Relaxed crystal structures

Hf5AlTe2 (I4/mcm), relaxed in r2SCAN+rVV10:
{"group": "I4/mcm", "cell": {"a": 10.861, "c": 5.543}, "sites": [["Hf", "4b", 0, 0.5, 0.25], ["Hf", "16k", 0.0736, 0.2151, 0], ["Al", "4a", 0, 0, 0.25], ["Te", "8h", 0.1655, 0.6655, 0]]}

Hf5FeTe2 (I4/mcm), relaxed in r2SCAN+rVV10:
{"group": "I4/mcm", "cell": {"a": 10.796, "c": 5.548}, "sites": [["Hf", "4b", 0, 0.5, 0.25], ["Hf", "16k", 0.0707, 0.2077, 0], ["Fe", "4a", 0, 0, 0.25], ["Te", "8h", 0.1654, 0.6654, 0]]}

Hf5FeTe2 (I4/mcm), no spin, relaxed in r2SCAN+rVV10:
{"group": "I4/mcm", "cell": {"a": 10.738, "c": 5.597}, "sites": [["Hf", "4b", 0, 0.5, 0.25], ["Hf", "16k", 0.0681, 0.2012, 0], ["Fe", "4a", 0, 0, 0.25], ["Te", "8h", 0.1655, 0.6655, 0]]}

Hf5ZnTe2 (I4/mcm), relaxed in r2SCAN+rVV10:
{"group": "I4/mcm", "cell": {"a": 10.813, "c": 5.536}, "sites": [["Hf", "4b", 0, 0.5, 0.25], ["Hf", "16k", 0.0725, 0.2132, 0], ["Zn", "4a", 0, 0, 0.25], ["Te", "8h", 0.1658, 0.6658, 0]]}

Hf5GaTe2 (I4/mcm), relaxed in r2SCAN+rVV10:
{"group": "I4/mcm", "cell": {"a": 10.824, "c": 5.527}, "sites": [["Hf", "4b", 0, 0.5, 0.25], ["Hf", "16k", 0.0727, 0.2139, 0], ["Ga", "4a", 0, 0, 0.25], ["Te", "8h", 0.1659, 0.6659, 0]]}

MgHf5Te2 (I4/mcm), no spin, relaxed in r2SCAN+rVV10:
{"group": "I4/mcm", "cell": {"a": 10.963, "c": 5.611}, "sites": [["Hf", "4b", 0, 0.5, 0.25], ["Hf", "16k", 0.0752, 0.2231, 0], ["Mg", "4a", 0, 0, 0.25], ["Te", "8h", 0.1653, 0.6653, 0]]}

Hf5CuTe2 (I4/mcm), relaxed in r2SCAN+rVV10:
{"group": "I4/mcm", "cell": {"a": 10.78, "c": 5.509}, "sites": [["Hf", "4b", 0, 0.5, 0.25], ["Hf", "16k", 0.072, 0.2106, 0], ["Cu", "4a", 0, 0, 0.25], ["Te", "8h", 0.1655, 0.6655, 0]]}

Hf5MnTe2 (I4/mcm), relaxed in r2SCAN+rVV10:
{"group": "I4/mcm", "cell": {"a": 10.835, "c": 5.552}, "sites": [["Hf", "4b", 0, 0.5, 0.25], ["Hf", "16k", 0.0719, 0.2085, 0], ["Mn", "4a", 0, 0, 0.25], ["Te", "8h", 0.1651, 0.6651, 0]]}

Hf5CrTe2 (I4/mcm), relaxed in r2SCAN+rVV10:
{"group": "I4/mcm", "cell": {"a": 10.81, "c": 5.657}, "sites": [["Hf", "4b", 0, 0.5, 0.25], ["Hf", "16k", 0.0696, 0.2045, 0], ["Cr", "4a", 0, 0, 0.25], ["Te", "8h", 0.1648, 0.6648, 0]]}

Hf5VTe2 (I4/mcm), relaxed in r2SCAN+rVV10:
{"group": "I4/mcm", "cell": {"a": 10.863, "c": 5.631}, "sites": [["Hf", "4b", 0, 0.5, 0.25], ["Hf", "16k", 0.0716, 0.207, 0], ["V", "4a", 0, 0, 0.25], ["Te", "8h", 0.1639, 0.6639, 0]]}

Hf5BeTe2 (I4/mcm), no spin, relaxed in r2SCAN+rVV10:
{"group": "I4/mcm", "cell": {"a": 10.717, "c": 5.489}, "sites": [["Hf", "4b", 0, 0.5, 0.25], ["Hf", "16k", 0.0706, 0.2048, 0], ["Be", "4a", 0, 0, 0.25], ["Te", "8h", 0.1656, 0.6656, 0]]}

Hf5BeTe2 (I4/mcm), relaxed in r2SCAN+rVV10:
{"group": "I4/mcm", "cell": {"a": 10.717, "c": 5.489}, "sites": [["Hf", "4b", 0, 0.5, 0.25], ["Hf", "16k", 0.0706, 0.2048, 0], ["Be", "4a", 0, 0, 0.25], ["Te", "8h", 0.1656, 0.6656, 0]]}
